Relaxed surfaces of Cu3Al (Pmmn)

Miller indices refer to the conventional cell with roughly a = 4.2 Å, b = 5.1 Å, c = 4.5 Å. A slab's termination, or an adsorbate's site, needn't be the most stable one. Unless it was free, the lattice is the bulk crystal's, which may come from another functional.

A (021) slab (8 Al and 24 Cu atoms), relaxed in r2SCAN:
32
Lattice="4.1894 0 0 0 10.3408 0 0 0 21.5505" pbc="T T F"
Cu 3.142 0.009 7.18
Cu 3.142 2.617 7.208
Al 3.142 5.201 7.158
Cu 3.142 7.783 7.184
Al 1.047 1.323 7.661
Cu 1.047 3.901 7.742
Cu 1.047 6.509 7.751
Cu 1.047 9.069 7.76
Cu 3.142 1.332 9.345
Cu 3.142 3.895 9.346
Cu 3.142 6.494 9.35
Al 3.142 9.072 9.298
Cu 1.047 0.044 10.009
Cu 1.047 2.598 9.998
Al 1.047 5.199 9.989
Cu 1.047 7.788 10.022
Cu 3.142 0.019 11.528
Cu 3.142 7.763 11.542
Al 3.142 2.607 11.561
Cu 3.142 5.209 11.553
Cu 1.047 1.312 12.201
Cu 1.047 3.911 12.204
Cu 1.047 6.475 12.205
Al 1.047 9.075 12.252
Cu 3.142 1.298 13.799
Cu 3.142 3.905 13.809
Cu 3.142 9.078 13.79
Al 3.142 6.483 13.89
Cu 1.047 5.189 14.343
Cu 1.047 0.023 14.367
Al 1.047 2.606 14.392
Cu 1.047 7.798 14.371

A (021) slab with F added as an adsorbate (16 Al, 48 Cu and 1 F atoms), relaxed in r2SCAN with the first 32 atoms held:
65
Lattice="8.3787 0 0 0 10.3408 0 0 0 21.5505" pbc="T T F"
Cu 3.142 0.009 5.93
Cu 7.331 0.009 5.93
Al 3.142 5.201 5.908
Al 7.331 5.201 5.908
Cu 3.142 7.783 5.934
Cu 7.331 7.783 5.934
Cu 3.142 2.617 5.958
Cu 7.331 2.617 5.958
Al 1.047 1.323 6.411
Al 5.237 1.323 6.411
Cu 1.047 3.901 6.492
Cu 5.237 3.901 6.492
Cu 1.047 6.509 6.501
Cu 5.237 6.509 6.501
Cu 1.047 9.069 6.51
Cu 5.237 9.069 6.51
Al 3.142 9.072 8.048
Al 7.331 9.072 8.048
Cu 3.142 1.332 8.095
Cu 7.331 1.332 8.095
Cu 3.142 3.895 8.096
Cu 7.331 3.895 8.096
Cu 3.142 6.494 8.1
Cu 7.331 6.494 8.1
Cu 1.047 2.598 8.748
Cu 5.237 2.598 8.748
Al 1.047 5.199 8.739
Al 5.237 5.199 8.739
Cu 1.047 0.044 8.759
Cu 5.237 0.044 8.759
Cu 1.047 7.788 8.772
Cu 5.237 7.788 8.772
Cu 3.134 0.018 10.276
Cu 7.339 0.018 10.276
Al 3.143 2.6 10.291
Al 7.33 2.6 10.291
Cu 3.137 5.208 10.303
Cu 7.336 5.208 10.303
Cu 3.145 7.767 10.295
Cu 7.329 7.767 10.295
Cu 5.237 1.315 10.948
Cu 1.047 3.881 11.01
Cu 5.237 3.901 10.952
Cu 1.047 6.477 10.954
Cu 5.237 6.468 10.967
Al 1.047 9.083 10.994
Al 5.237 9.083 11.003
Cu 1.047 1.343 11.051
Cu 3.139 1.29 12.522
Cu 7.335 1.29 12.522
Cu 3.132 3.889 12.526
Cu 7.341 3.889 12.526
Cu 3.148 9.067 12.536
Cu 7.325 9.067 12.536
Al 3.15 6.474 12.637
Al 7.323 6.474 12.637
Cu 5.237 0.025 13.136
Cu 1.047 5.206 13.078
Cu 5.237 5.166 13.107
Cu 1.047 7.788 13.128
Cu 5.237 7.797 13.137
Cu 1.047 10.314 13.121
Al 5.237 2.595 13.167
Al 1.047 2.619 13.454
F 1.047 2.426 15.11
